Relaxed structures: amorphous SiO2/HfO2 with an oxide layer of 50% Po and 50% Ra

Each slab has the added oxide between SiO2 below and HfO2 above. Learned potentials melted, quenched and relaxed it. DFT then relaxed only its middle, for up to 12 steps.

A slab (Hf24O108Po4Ra4Si24), relaxed in r2SCAN:
164
Lattice="10.5 0 0 0 10.5 0 0 0 30" pbc="T T F"
O 3.771 7.743 5.436
O 9.585 5.311 5.539
O 9.933 0.17 5.714
O 9.465 2.635 5.662
O 1.26 6.575 5.713
O 5.697 9.625 5.716
O 1.648 9.165 5.813
O 7.476 1.032 6.076
Si 2.315 7.725 6.132
O 9.752 8.157 6.092
O 6.062 6.858 6.207
Si 5.131 8.196 6.223
Si 10.224 6.617 6.277
Si 9.016 1.282 6.43
O 4.958 1.707 6.413
Si 0.182 9.459 6.429
Si 6.038 0.501 6.539
Si 9.757 3.975 6.467
O 5.662 4.224 6.781
O 0.708 3.971 7.184
Si 4.71 3.021 7.351
O 3.136 3.356 7.379
Si 5.891 5.716 7.381
O 8.655 4.036 7.656
O 2.402 7.455 7.742
O 9.818 6.382 7.849
O 4.741 8.423 7.793
O 0.458 9.829 8.005
O 6.136 0.165 8.099
O 9.345 1.273 8.05
Si 1.774 3.389 8.249
O 4.539 5.926 8.272
O 7.151 5.95 8.37
Si 8.667 5.42 8.49
Si 3.788 7.325 8.549
O 1.317 1.88 8.68
Si 0.189 0.711 8.839
O 5.104 2.772 8.895
O 1.687 4.4 9.503
Si 6.582 10.302 9.656
O 8.819 5.41 10.102
O 3.512 7.623 10.086
O 7.93 9.433 10.095
Si 5.796 2.628 10.333
O 7.02 3.643 10.313
O 5.385 9.345 10.286
Po 3.362 9.703 10.297
O 0.322 0.492 10.44
O 6.519 1.196 10.472
O 1.151 6.644 10.881
Si 1.531 5.075 10.995
Si 7.608 4.904 11.093
O 6.309 5.842 11.401
O 2.078 2.299 11.476
O 4.7 2.826 11.476
O 10.005 8.634 11.529
Si 8.416 8.902 11.626
O 2.926 4.747 11.748
Si 0.761 1.404 11.758
O 0.354 4.471 11.9
O 2.096 8.809 11.954
O 3.719 0.133 12.064
Si 0.761 7.716 12.065
O 9.897 2.162 12.157
Si 3.292 3.215 12.228
O 7.854 7.512 12.298
O 8.319 4.399 12.46
Si 6.3 6.96 12.611
O 5.4 8.289 12.659
O 7.892 10.059 12.659
Si 9.771 3.69 12.795
O 1.203 0.44 13.024
Si 2.575 10.005 13.075
O 0.664 7.206 13.546
O 3.395 3.027 13.783
Po 6.145 10.044 13.831
O 6.068 6.135 14.003
O 9.901 3.658 14.365
O 3.188 9.617 14.441
Po 9.353 0.567 14.778
O 7.257 0.95 15.048
Ra 8.903 6.351 14.994
O 9.508 9.151 15.003
O 6.793 8.762 15.19
Ra 5.544 3.195 15.636
Ra 1.721 3.519 15.886
Po 5.324 7.138 15.869
Ra 1.383 8.222 15.904
O 10.44 0.932 16.388
O 3.586 5.764 16.385
O 3.684 1.637 16.641
O 6.685 5.835 16.596
O 0.308 5.789 16.685
O 5.227 7.465 18.093
O 1.779 9.984 18.129
O 5.897 2.313 18.16
O 8.688 9.95 18.231
Hf 3.375 0.792 18.324
O 1.528 2.014 18.306
O 8.646 4.742 18.293
O 8.733 7.224 18.346
O 5.237 10.238 18.329
O 8.747 1.964 18.351
O 1.736 7.288 18.394
Hf 10.405 0.676 18.481
Hf 3.475 6.128 18.47
Hf 10.381 5.964 18.571
Hf 7.068 0.659 18.676
O 2.253 4.631 18.741
Hf 7.008 5.91 18.71
O 5.059 4.909 18.823
Hf 5.452 3.236 19.838
Hf 8.764 3.334 19.818
Hf 8.755 8.597 19.835
Hf 5.202 8.726 19.822
Hf 1.607 3.177 19.892
Hf 1.749 8.674 19.86
O 10.498 4.431 19.96
O 0.004 9.744 19.982
O 3.569 2.205 20.069
O 6.995 9.729 20.128
O 3.462 9.767 20.077
O 7.075 4.455 20.186
O 10.451 1.901 20.314
O 3.586 7.18 20.277
O 6.933 7.221 20.27
O 10.48 7.233 20.323
O 7.041 1.886 20.356
O 1.755 3.103 21.971
O 5.261 3.102 21.965
O 8.759 3.103 21.968
O 1.76 8.354 21.981
O 5.262 8.355 21.981
O 8.763 8.357 21.982
O 1.759 0.576 22.168
O 5.26 0.575 22.167
O 8.76 0.576 22.175
O 1.761 5.828 22.169
O 5.261 5.828 22.164
O 8.76 5.831 22.169
Hf 0.009 1.694 22.457
Hf 3.51 1.692 22.451
Hf 7.009 1.691 22.453
Hf 0.011 6.946 22.463
Hf 3.511 6.945 22.462
Hf 7.01 6.946 22.461
Hf 5.26 4.355 23.549
Hf 1.759 4.357 23.555
Hf 8.758 4.355 23.553
Hf 1.76 9.61 23.563
Hf 5.259 9.61 23.564
Hf 8.76 9.608 23.567
O 0.006 3.063 23.928
O 3.511 3.064 23.92
O 7.008 3.061 23.922
O 0.013 8.316 23.938
O 3.51 8.316 23.935
O 7.011 8.313 23.937
O 0.011 0.259 23.989
O 3.51 0.259 23.985
O 7.006 0.257 23.989
O 0.009 5.504 23.983
O 3.511 5.504 23.982
O 7.007 5.503 23.982

A slab (Hf24O108Po4Ra4Si24), relaxed in r2SCAN:
164
Lattice="10.5 0 0 0 10.5 0 0 0 30" pbc="T T F"
O 0.125 0.099 5.306
O 0.422 7.996 5.363
O 2.744 9.601 5.512
O 8.546 9.056 5.609
O 8.246 1.367 5.73
Si 1.164 9.407 5.771
O 7.656 3.997 5.914
O 8.871 6.288 5.873
Si 9.131 0.048 6.012
Si 9.46 7.758 6.093
O 6.388 6.367 6.449
O 4.395 0.877 6.462
O 4.925 8.612 6.527
Si 7.702 5.45 6.649
Si 7.792 2.586 6.72
Si 3.871 9.848 6.697
O 3.899 6.18 7.17
Si 5.206 7.167 7.21
O 3.931 3.467 7.274
O 6.352 2.299 7.373
O 1.158 9.436 7.383
Si 4.771 2.083 7.505
O 9.299 10.493 7.642
O 9.624 7.905 7.729
O 8.867 2.793 7.931
Si 3.706 4.853 8.105
Si 10.282 9.322 8.189
O 7.91 5.144 8.254
O 3.472 9.816 8.285
O 2.251 5.004 8.804
O 5.641 7.363 8.775
O 4.45 1.598 9.019
Si 8.786 3.986 9.042
O 10.255 4.57 9.302
O 4.694 5.05 9.396
Si 3.96 0.158 9.578
O 6.927 1.435 9.583
O 0.042 9.243 9.771
Si 1.221 4.388 9.914
Si 5.334 6.446 10.065
O 1.527 2.799 10.244
O 8.173 9.803 10.448
O 5.301 10.058 10.408
O 2.636 0.365 10.478
O 8.302 3.42 10.48
Si 6.83 0.155 10.59
O 6.71 5.885 10.745
Si 7.069 2.439 10.849
Si 9.724 9.84 11.037
Si 1.544 1.404 11.107
O 4.459 7.196 11.175
O 0.042 0.768 11.261
O 5.942 3.475 11.339
O 1.312 5.177 11.351
O 7.068 1.166 11.915
Si 6.568 4.895 11.999
O 9.616 6.524 12.093
O 9.635 9.052 12.433
Po 3.699 4.031 12.536
O 7.226 7.879 12.487
O 2.176 1.768 12.557
Si 0.32 5.607 12.647
Si 8.781 7.699 12.926
O 7.748 4.682 12.992
O 5.266 5.246 12.953
Po 5.137 8.433 13.017
O 10.472 4.221 13.393
O 3.965 10.28 13.364
O 4.449 2.44 13.469
Si 3.322 1.22 13.671
O 1.215 6.53 13.66
O 3.618 7.442 13.951
Po 8.849 3.196 14.304
O 2.971 4.737 14.264
Si 2.593 6.338 14.52
O 8.824 7.35 14.494
O 5.993 8.33 15.034
O 2.675 1.317 15.103
Po 6.91 6.101 15.164
O 10.213 2.354 15.591
O 7.57 1.847 15.728
O 8.407 4.601 15.653
O 2.425 6.525 16.101
O 5.183 5.811 16.342
Ra 3.221 9.752 16.48
O 8.526 9.817 16.466
O 5.743 0.16 16.746
Ra 2.066 3.116 16.837
Hf 6.857 8.964 16.85
Hf 9.36 1.126 16.926
Si 6.475 1.601 16.899
O 7.645 6.962 16.863
Ra 10.406 7.639 16.992
O 5.431 2.757 17.275
O 0.458 10.339 17.322
Hf 3.869 6.428 17.8
O 5.331 7.925 18.137
O 7.583 1.484 18.178
O 2.555 7.999 18.335
O 10.22 2.012 18.541
O 7.622 4.416 18.63
O 2.563 5.074 18.553
O 2.513 1.15 18.788
Hf 7.152 6.261 18.761
O 7.468 8.749 18.858
O 5.212 5.266 19.012
Hf 5.918 3.379 19.163
Hf 0.613 0.323 19.269
O 9.055 6.709 19.366
O 0.268 8.683 19.633
O 5.522 1.245 19.661
O 9.227 0.049 20.137
Ra 9.826 4.278 20.246
Hf 5.512 8.411 20.152
Hf 7.475 1.068 20.254
O 4.005 6.987 20.291
Hf 2.297 8.252 20.3
O 4.041 9.687 20.338
Hf 3.585 1.227 20.435
O 4.3 3.236 20.419
Hf 8.819 8.483 20.369
Hf 3.108 4.872 20.468
O 7.184 2.962 20.821
O 6.878 6.951 20.765
O 1.793 3.293 20.903
O 1.598 6.439 20.943
O 1.752 10.284 20.926
O 6.871 9.815 21.011
O 3.021 1.341 22.546
O 3.02 8.34 22.548
O 8.273 1.342 22.557
O 3.021 4.848 22.551
O 8.272 4.844 22.558
O 8.273 8.339 22.557
O 0.494 1.341 22.744
O 5.745 1.342 22.747
O 0.491 4.844 22.738
O 5.746 4.843 22.748
O 0.49 8.338 22.744
O 5.745 8.342 22.75
Hf 1.61 3.093 23.025
Hf 6.863 3.092 23.038
Hf 1.611 6.592 23.03
Hf 6.863 6.594 23.041
Hf 1.608 10.09 23.027
Hf 6.861 10.092 23.04
Hf 4.271 1.341 24.132
Hf 9.528 1.34 24.138
Hf 4.275 4.842 24.135
Hf 9.529 4.841 24.139
Hf 4.27 8.341 24.136
Hf 9.526 8.339 24.142
O 2.978 3.093 24.5
O 8.232 3.092 24.512
O 2.977 6.601 24.509
O 8.23 6.597 24.518
O 2.978 10.093 24.5
O 8.234 10.093 24.511
O 0.175 3.094 24.555
O 5.419 3.092 24.559
O 0.175 6.587 24.562
O 5.418 6.59 24.563
O 0.176 10.088 24.561
O 5.419 10.092 24.563

A slab (Hf24O108Po4Ra4Si24), relaxed in r2SCAN:
164
Lattice="10.5 0 0 0 10.5 0 0 0 30" pbc="T T F"
O 7.008 1.477 5.367
O 7.602 4.289 5.4
O 7.91 9.407 5.452
O 3.692 1.853 5.567
O 8.846 6.849 5.625
O 3.615 4.779 5.668
O 2.352 7.379 5.743
O 5.194 10.15 5.771
O 0.074 8.82 5.976
Si 6.789 10.482 6.011
Si 7.038 2.917 6.137
O 2.514 9.981 6.069
Si 9.007 8.393 6.178
Si 3.836 0.393 6.321
Si 3.943 3.288 6.322
Si 7.943 5.652 6.272
Si 2.973 6.073 6.49
Si 1.629 8.667 6.463
O 6.534 6.389 6.585
O 5.534 3.272 6.678
O 1.665 5.462 7.241
O 8.116 2.613 7.303
O 4.109 6.675 7.496
O 2.869 3.189 7.551
O 8.678 5.124 7.636
O 6.96 10.434 7.632
O 8.649 8.45 7.776
O 3.984 0.674 7.927
O 0.127 3.354 7.855
Si 5.672 6.67 7.916
Si 1.584 4.051 8.019
O 1.655 8.47 8.09
Si 9.042 3.619 8.151
O 6.181 8.06 8.612
Si 7.398 9.168 8.552
O 5.913 5.393 8.884
Si 3.345 0.458 9.407
O 1.927 1.264 9.578
O 1.605 4.551 9.565
O 8.677 3.413 9.691
Si 1.621 8.532 9.684
O 8.004 9.441 10.015
O 2.959 9.467 9.99
O 0.217 9.19 10.174
O 3.882 5.667 10.286
O 1.746 7.083 10.332
Si 5.38 5.125 10.416
O 4.496 1 10.45
O 5.532 3.51 10.539
Si 2.312 5.574 10.616
Si 9.297 8.98 10.919
Si 1.673 2.025 11.008
O 3.006 3.032 11.017
O 0.255 2.779 11.124
Si 4.529 2.456 11.214
Si 9.221 3.284 11.196
O 9.14 7.447 11.445
O 5.995 5.777 11.792
O 9.023 4.737 11.872
O 8.342 2.143 11.98
O 2.068 5.239 12.154
O 9.188 10.019 12.156
O 1.922 1.174 12.335
Si 9.231 6.212 12.536
O 4.759 2.319 12.805
Si 8.61 0.839 12.927
Ra 3.813 9.762 12.991
Si 5.581 6.526 13.23
O 6.186 8.091 13.156
O 4.012 6.843 13.296
O 1.734 8.45 13.345
O 0.054 6.179 13.408
Po 2.715 2.975 13.697
O 8.141 6.494 13.712
Hf 2.016 6.659 13.699
O 7.305 0.336 13.758
O 9.796 1.225 13.942
Po 7.859 8.597 14.264
O 5.907 5.663 14.607
O 0.826 3.301 14.73
O 3.168 1.376 14.877
Si 10.211 2.166 15.171
Ra 6.063 2.704 15.22
O 3.557 4.093 15.227
O 8.951 3.148 15.564
O 1.621 6.059 15.637
Po 9.922 5.125 15.676
O 6.664 8.152 15.833
O 0.401 1.282 16.302
O 8.918 9.439 16.261
Hf 6.376 6.143 16.531
O 1.907 9.576 16.61
Hf 2.586 0.95 16.756
O 8.286 5.684 16.804
Hf 2.394 4.567 16.875
O 0.403 4.39 17.312
Hf 0.086 9.919 17.427
O 4.436 0.565 17.456
O 5.777 4.462 17.549
O 3.021 2.774 17.653
Po 7.31 9.537 17.703
O 5.261 7.032 17.93
O 8.82 0.262 18.532
O 2.996 5.482 18.493
O 8.021 7.892 18.523
O 1.341 0.646 18.587
O 0.354 8.372 18.601
Ra 3.256 8.579 18.85
Hf 4.624 1.99 18.97
Hf 5.053 5.444 19.282
O 6.555 1.863 19.359
Ra 9.028 4.491 19.46
O 6.528 9.607 19.946
O 4.242 3.663 20.067
O 3.619 0.832 20.173
O 6.636 6.077 20.221
Hf 7.954 0.83 20.364
O 1.379 3.064 20.443
O 1.118 6.285 20.43
Hf 1.669 1.064 20.512
Hf 2.354 4.793 20.456
Hf 7.437 7.85 20.51
Hf 0.2 8.053 20.531
O 9.093 2.332 20.887
O 3.918 6.175 20.882
O 9.121 6.728 20.898
O 9.028 9.516 20.949
O 1.315 9.651 20.913
O 2.554 1.002 22.569
O 7.803 0.984 22.568
O 2.554 4.495 22.562
O 7.803 4.485 22.563
O 2.553 8.004 22.566
O 7.803 7.988 22.566
O 5.083 0.993 22.762
O 10.333 0.995 22.764
O 5.082 4.492 22.758
O 10.333 4.492 22.764
O 5.082 7.996 22.76
O 10.331 7.997 22.766
Hf 3.967 2.743 23.047
Hf 9.219 2.742 23.05
Hf 3.971 6.244 23.044
Hf 9.221 6.241 23.049
Hf 3.966 9.745 23.051
Hf 9.217 9.744 23.053
Hf 6.555 4.487 24.148
Hf 1.303 0.997 24.156
Hf 6.552 0.988 24.153
Hf 1.308 4.495 24.151
Hf 1.305 7.998 24.152
Hf 6.554 7.988 24.151
O 7.848 2.736 24.521
O 2.601 2.75 24.524
O 2.604 6.247 24.516
O 7.852 6.232 24.521
O 2.599 9.749 24.526
O 7.848 9.733 24.527
O 0.158 2.747 24.58
O 5.406 2.741 24.575
O 0.163 6.247 24.575
O 5.41 6.241 24.572
O 0.156 9.749 24.582
O 5.405 9.74 24.579

A slab (Hf24O108Po4Ra4Si24), relaxed in r2SCAN:
164
Lattice="10.5 0 0 0 10.5 0 0 0 30" pbc="T T F"
O 9.705 2.914 5.349
O 0.666 5.363 5.268
O 2.442 7.147 5.637
O 4.953 0.424 5.708
O 10.183 0.298 5.777
O 7.594 1.298 5.787
O 0.193 8.203 5.874
O 2.316 9.972 5.874
Si 9.18 1.547 6.126
Si 10.303 4.247 6.083
O 4.221 5.457 6.116
Si 0.956 6.766 6.091
O 5.508 2.968 6.243
O 4.506 8.368 6.336
Si 0.749 9.684 6.34
Si 6.073 1.426 6.39
O 6.653 5.391 6.381
Si 3.874 9.891 6.411
O 9.153 5.271 6.542
Si 3.725 6.947 6.573
Si 5.353 4.503 6.76
O 0.578 3.699 7.404
Si 7.882 5.614 7.386
O 9.308 1.839 7.725
O 0.909 6.389 7.69
O 6.154 0.969 7.956
O 7.91 7.113 8.037
O 0.769 9.697 7.973
O 3.804 10.355 7.975
O 3.369 6.848 8.169
O 5.13 4.514 8.381
Si 10.492 2.656 8.5
O 7.689 4.542 8.608
Si 4.909 0.551 8.925
O 1.204 1.643 8.878
Si 2.011 6.292 8.876
Si 0.903 0.079 9.304
Si 6.317 4.786 9.473
O 2.167 4.868 9.637
Si 7.702 7.297 9.639
O 4.508 1.891 9.793
O 9.936 3.286 9.896
O 6.362 6.362 9.949
O 7.708 8.869 9.876
O 1.526 7.321 10.021
O 4.908 9.95 10.143
O 10.009 10.422 10.084
O 2.161 10.128 10.218
O 8.848 6.617 10.611
O 6.208 3.754 10.695
Si 8.49 10.106 10.688
O 7.532 0.778 10.959
Si 3.537 9.768 10.981
Si 4.976 2.77 11.086
Si 2.387 4.544 11.218
O 3.76 3.796 11.443
O 3.564 8.205 11.444
Si 10.122 3.311 11.498
Si 2.14 7.45 11.504
O 1.213 3.602 11.815
O 8.981 9.197 12.034
O 2.315 5.94 12.081
Si 8.74 6.088 12.143
O 9.293 4.543 12.186
O 3.446 0.162 12.333
O 9.906 1.921 12.326
O 1.171 8.432 12.331
O 5.233 2.002 12.485
O 7.304 6.261 12.817
Si 10.162 8.566 12.894
O 9.77 6.977 13.127
Po 6.389 8.351 13.268
Si 4.508 0.862 13.379
Po 0.81 1.077 13.546
O 5.494 10.28 14.019
O 10.416 9.702 14.09
O 5.057 7.374 14.295
O 3.432 1.401 14.535
Po 0.439 5.036 14.913
O 7.544 8.41 14.899
O 0.11 2.058 15.037
O 5.315 3.32 15.447
Ra 6.736 5.334 15.384
O 0.561 6.785 15.792
O 9.434 4.294 16.002
Po 3.833 2.489 16.346
O 1.636 4.056 16.255
Ra 5.23 9.005 16.517
Ra 9.484 8.964 16.554
O 1.638 1.291 17.142
Hf 0.067 2.676 17.135
O 4.921 1.101 17.346
O 4.879 6.545 17.346
O 9.19 1.322 17.395
Ra 2.093 6.123 17.983
O 10.213 4.354 18.675
O 10.286 7.271 18.74
O 4.073 4.443 18.812
O 7.296 7.241 18.786
O 3.486 9.64 18.799
O 7.207 4.691 18.901
O 0.064 9.891 18.945
O 7.086 9.963 18.928
Hf 1.879 0.493 18.962
Hf 5.563 5.913 19.021
O 7.072 1.941 19.069
Hf 8.815 0.842 19.332
O 0.421 1.948 19.338
Hf 8.858 6.022 19.297
Hf 5.37 0.867 19.351
O 3.33 1.767 19.576
O 5.184 7.506 20.268
O 1.925 7.511 20.401
Hf 0.103 8.506 20.435
Hf 7.101 8.598 20.424
Hf 7.113 3.381 20.507
Hf 0.023 3.512 20.513
Hf 3.752 3.509 20.512
Hf 3.516 8.665 20.571
O 5.406 2.273 20.822
O 8.852 2.27 20.783
O 8.829 7.428 20.814
O 1.87 4.34 20.875
O 5.347 9.991 20.935
O 8.823 9.959 20.923
O 1.86 10.066 20.949
O 5.434 4.803 20.976
O 8.897 4.798 20.968
O 0.112 3.592 22.636
O 3.615 3.589 22.631
O 7.114 3.593 22.63
O 0.121 8.842 22.617
O 3.615 8.841 22.628
O 7.114 8.843 22.621
O 0.119 0.872 22.814
O 3.62 0.868 22.827
O 7.117 0.871 22.822
O 0.12 6.117 22.82
O 3.618 6.117 22.821
O 7.118 6.12 22.819
Hf 1.869 5.002 23.114
Hf 5.368 5.003 23.11
Hf 8.867 5.005 23.115
Hf 1.867 10.254 23.106
Hf 5.368 10.255 23.112
Hf 8.868 10.258 23.1
Hf 0.117 2.337 24.215
Hf 3.619 2.34 24.216
Hf 7.118 2.342 24.214
Hf 0.121 7.594 24.204
Hf 3.619 7.588 24.211
Hf 7.119 7.593 24.206
O 1.864 1.191 24.635
O 5.371 1.192 24.642
O 8.87 1.194 24.632
O 1.867 3.634 24.59
O 5.366 3.634 24.585
O 8.861 3.638 24.592
O 1.87 6.444 24.636
O 5.369 6.442 24.634
O 8.87 6.448 24.634
O 1.862 8.886 24.581
O 5.371 8.883 24.584
O 8.869 8.889 24.571

A slab (Hf24O108Po4Ra4Si24), relaxed in r2SCAN:
164
Lattice="10.5 0 0 0 10.5 0 0 0 30" pbc="T T F"
O 9.567 7.525 5.183
O 6.724 8.22 5.161
O 1.742 6.793 5.638
O 4.538 7.1 5.682
Si 8.147 7.855 5.951
Si 5.357 8.448 6.1
Si 0.199 6.823 6.161
O 7.968 3.675 6.331
O 10.166 5.298 6.41
Si 3.17 6.574 6.411
O 4.016 9.436 6.442
O 6.979 1.038 6.623
O 5.403 3.307 6.611
O 3.407 5.007 6.662
O 8.493 9.266 6.733
O 7.877 6.436 6.795
Si 6.842 2.643 6.959
Si 8.683 5.002 7.017
Si 7.304 10.127 7.444
O 6.141 8.973 7.457
Si 4.506 4.257 7.578
O 0.11 7.643 7.563
O 3.148 7.397 7.815
Si 3.329 9.028 7.89
O 1.824 9.548 8.14
O 5.345 5.358 8.491
O 6.963 2.756 8.569
O 3.683 3.305 8.589
O 8.854 4.557 8.59
Si 0.592 8.653 8.727
O 7.638 0.006 8.971
O 9.391 1.949 9.216
O 4.172 9.455 9.206
O 10.077 9.801 9.21
Si 8.365 3.206 9.348
Si 9.048 0.429 9.677
Si 2.704 2.833 9.794
O 1.682 1.661 9.855
O 0.661 7.582 9.936
Si 5.408 5.844 10.061
O 2.023 4.318 10.161
O 4.48 7.141 10.248
O 6.926 6.181 10.572
Si 4.039 8.638 10.568
O 8.295 3.459 10.942
O 2.508 8.918 10.993
O 3.738 2.464 11.105
O 4.801 4.822 11.153
O 9.002 0.478 11.323
Si 1.38 7.842 11.334
Si 1.562 4.925 11.564
O 10.479 4.808 11.771
O 1.976 6.46 11.862
O 4.701 9.117 11.926
O 8.77 7.504 12.044
Si 4.074 3.72 12.061
Si 7.543 6.453 12.065
O 7.044 9.575 12.148
Si 9.136 3.97 12.27
Ra 1.254 0.97 12.383
O 0.551 8.651 12.436
Si 8.169 0.086 12.693
O 2.567 4.162 12.658
O 8.047 5.104 12.825
O 6.324 7.153 12.95
Si 5.91 8.735 12.923
Si 9.709 8.155 13.239
O 9.724 2.929 13.315
O 5.008 3.314 13.298
O 7.478 1.238 13.558
O 9.144 9.669 13.645
Po 5.168 1.225 13.749
O 5.469 9.359 14.332
O 10.023 7.152 14.389
O 3.292 1.329 14.567
Ra 1.067 4.042 15.31
Po 5.307 5.154 15.423
O 5.649 1.857 15.624
O 3.585 6.013 15.903
O 6.085 6.971 15.981
O 0.802 1.284 16.135
Ra 8.424 1.69 16.241
Po 4.486 8.267 16.343
Ra 8.762 6.814 16.574
Po 3.904 1.597 16.835
O 6.274 4.344 16.932
O 3.062 3.413 16.99
O 9.615 4.218 16.967
O 5.918 9.515 17.024
O 2.336 9.693 17.037
Si 0.883 10.486 17.048
O 9.99 9.632 17.08
O 4.195 7.924 18.415
O 5.01 2.387 18.462
O 0.947 0.307 18.741
O 0.998 5.492 18.744
O 7.925 0.201 18.844
O 7.962 2.879 18.752
O 0.9 2.955 18.813
O 7.975 8.18 18.776
O 4.421 5.131 18.912
O 7.917 5.446 18.876
Hf 6.269 4.094 19.028
Hf 9.677 4.108 18.96
Hf 2.556 4.18 18.99
O 0.876 8.236 18.953
Hf 6.273 9.427 19.041
O 4.37 10.472 18.983
Hf 2.64 9.297 19.189
Hf 9.632 9.354 19.188
O 2.855 2.629 20.299
Hf 4.416 6.614 20.31
Hf 4.545 1.465 20.36
Hf 0.945 1.603 20.361
Hf 7.949 1.577 20.365
Hf 0.896 6.747 20.364
Hf 7.898 6.769 20.37
O 6.05 7.876 20.359
O 9.682 2.649 20.582
O 6.187 2.698 20.613
O 2.776 7.836 20.575
O 9.72 5.379 20.745
O 9.62 7.889 20.651
O 2.572 0.112 20.804
O 6.221 0.123 20.786
O 9.741 0.138 20.776
O 2.626 5.323 20.779
O 6.186 5.375 20.787
O 0.928 1.255 22.469
O 4.44 1.256 22.466
O 7.933 1.262 22.466
O 0.936 6.504 22.461
O 4.431 6.507 22.464
O 7.932 6.51 22.461
O 0.934 3.975 22.657
O 4.433 3.977 22.654
O 7.933 3.982 22.661
O 0.931 9.227 22.658
O 4.432 9.229 22.663
O 7.932 9.232 22.657
Hf 2.683 5.093 22.944
Hf 6.182 5.096 22.944
Hf 9.684 5.094 22.944
Hf 2.682 10.341 22.949
Hf 6.182 10.348 22.951
Hf 9.682 10.347 22.95
Hf 4.434 2.51 24.048
Hf 0.931 7.755 24.047
Hf 4.431 7.756 24.05
Hf 7.931 7.76 24.046
Hf 0.932 2.508 24.052
Hf 7.932 2.509 24.053
O 2.685 1.213 24.419
O 6.186 1.215 24.426
O 9.68 1.214 24.427
O 2.683 6.461 24.419
O 6.181 6.464 24.418
O 9.684 6.463 24.415
O 2.683 3.655 24.474
O 6.18 3.658 24.473
O 9.684 3.657 24.476
O 2.679 8.903 24.477
O 6.182 8.905 24.476
O 9.68 8.905 24.474

A slab (Hf24O108Po4Ra4Si24), relaxed in r2SCAN:
164
Lattice="10.5 0 0 0 10.5 0 0 0 30" pbc="T T F"
O 8.241 4.316 5.258
O 5.349 4.508 5.391
O 0.232 5.026 5.378
O 10.277 2.437 5.78
O 2.716 5.594 5.791
O 0.695 7.567 5.848
Si 9.689 3.949 5.964
O 0.072 10.287 6.026
Si 6.854 4.629 6.073
O 8.18 1.117 6.22
Si 1.188 6.043 6.195
O 2.595 9.152 6.207
Si 3.985 4.705 6.316
O 5.634 1.477 6.44
Si 0.996 9.025 6.515
Si 9.772 1.103 6.578
O 3.477 3.138 6.555
O 6.851 6.189 6.583
O 5.046 8.304 7.019
Si 7.044 1.832 7.135
O 6.988 3.467 7.224
Si 4.295 1.884 7.252
Si 3.743 9.258 7.356
Si 5.669 6.847 7.522
O 3.729 0.395 7.57
O 9.613 4.097 7.591
O 4.532 5.652 7.567
O 0.929 5.877 7.806
O 0.747 9.041 8.125
O 9.845 1.242 8.23
O 7.288 1.22 8.631
O 4.702 2.615 8.637
Si 10.188 5.199 8.629
O 3.22 8.6 8.749
O 8.946 6.193 8.914
O 6.398 7.083 8.947
Si 8.723 1.115 9.383
Si 1.758 8.91 9.379
Si 7.698 6.704 9.831
O 0.276 4.663 10.046
Si 4.806 2.925 10.209
O 1.687 10.29 10.245
O 8.922 2.409 10.338
O 4.85 4.517 10.436
O 1.41 7.687 10.383
O 8.899 10.332 10.352
O 8.031 8.002 10.697
O 6.171 2.276 10.807
O 7.279 5.502 10.835
O 3.599 2.284 11.104
Si 5.788 5.296 11.512
Si 8.07 9.412 11.49
O 6.62 10.236 11.526
Si 0.244 4.91 11.64
Si 1.222 0.098 11.765
O 5.177 6.769 11.837
O 0.17 1.313 11.919
Si 9.364 2.281 11.879
Si 0.927 7.662 11.924
Si 6.456 1.263 12.014
O 10.29 6.467 11.999
O 9.72 3.821 12.324
O 1.702 4.763 12.337
O 0.624 9.196 12.352
O 2.531 0.479 12.677
O 7.974 1.73 12.678
Si 3.603 1.772 12.653
O 5.986 4.469 12.868
O 5.163 1.33 13.014
O 2.04 7.219 13.029
O 8.566 9.271 12.977
Si 2.142 5.658 13.646
O 2.95 2.721 13.755
Po 4.755 7.459 13.764
Po 7.724 5.155 14.071
O 3.718 5.712 14.12
O 10.216 1.989 14.46
O 6.37 6.706 14.714
O 7.296 3.346 14.851
O 1.224 5.471 14.928
Hf 1.689 1.591 15.012
Hf 8.392 1.657 15.034
Ra 9.698 8.489 15.383
O 3.5 0.806 15.588
O 8.815 5.721 15.697
O 1.159 10.292 15.69
O 4.072 8.109 15.797
O 7.968 0.014 16.01
Ra 4.674 3.217 16.24
O 1.59 2.876 16.504
Hf 2.94 9.659 16.499
Po 10.352 4.023 16.633
O 8.817 2.325 16.86
Po 2.553 6.362 16.936
O 1.613 8.092 17.028
O 6.484 4.771 17.31
O 5.922 1.312 17.547
O 0.823 5.609 17.732
Ra 6.166 7.379 17.763
Hf 7.78 0.799 18.021
O 3.558 9.99 18.338
O 3.691 6.346 18.605
O 9.897 3.869 18.66
Hf 7.632 4.24 18.719
O 8.798 9.728 18.768
O 3.829 2.584 18.905
O 8.578 6.084 19.042
Hf 4.743 0.834 19.206
O 8.078 2.312 19.382
O 6.568 0.136 19.745
Hf 0.069 5.676 19.77
O 1.348 7.104 20.072
O 1.059 1.901 20.161
O 6.544 4.891 20.17
O 6.702 7.993 20.331
O 1.56 4.524 20.373
Hf 9.76 2.54 20.535
Ra 1.529 9.67 20.49
Hf 2.827 2.858 20.621
Hf 8.03 9.533 20.634
Hf 3.083 6.204 20.651
Hf 7.607 6.382 20.868
O 3.875 1.042 21.044
O 9.364 4.517 21.135
O 9.3 0.702 21.199
O 3.981 4.432 21.215
O 3.923 7.82 21.22
O 9.206 7.823 21.157
O 2.728 2.644 22.829
O 7.977 2.638 22.829
O 2.726 6.139 22.829
O 7.976 6.142 22.829
O 2.725 9.638 22.828
O 7.976 9.64 22.83
O 0.007 2.639 23.025
O 5.255 2.639 23.027
O 0.005 6.135 23.026
O 5.255 6.141 23.024
O 0.003 9.638 23.025
O 5.256 9.64 23.026
Hf 4.144 0.889 23.31
Hf 9.392 0.889 23.311
Hf 4.141 4.39 23.312
Hf 9.392 4.387 23.312
Hf 4.141 7.89 23.311
Hf 9.391 7.886 23.311
Hf 1.479 2.639 24.415
Hf 6.729 2.639 24.416
Hf 1.479 6.136 24.415
Hf 6.728 6.14 24.414
Hf 1.478 9.637 24.412
Hf 6.73 9.639 24.416
O 0.334 0.889 24.838
O 2.776 0.891 24.78
O 5.583 0.889 24.841
O 8.026 0.892 24.787
O 0.332 4.387 24.842
O 2.775 4.392 24.787
O 5.582 4.391 24.839
O 8.023 4.39 24.784
O 0.335 7.887 24.835
O 2.776 7.889 24.786
O 5.584 7.892 24.838
O 8.027 7.889 24.787
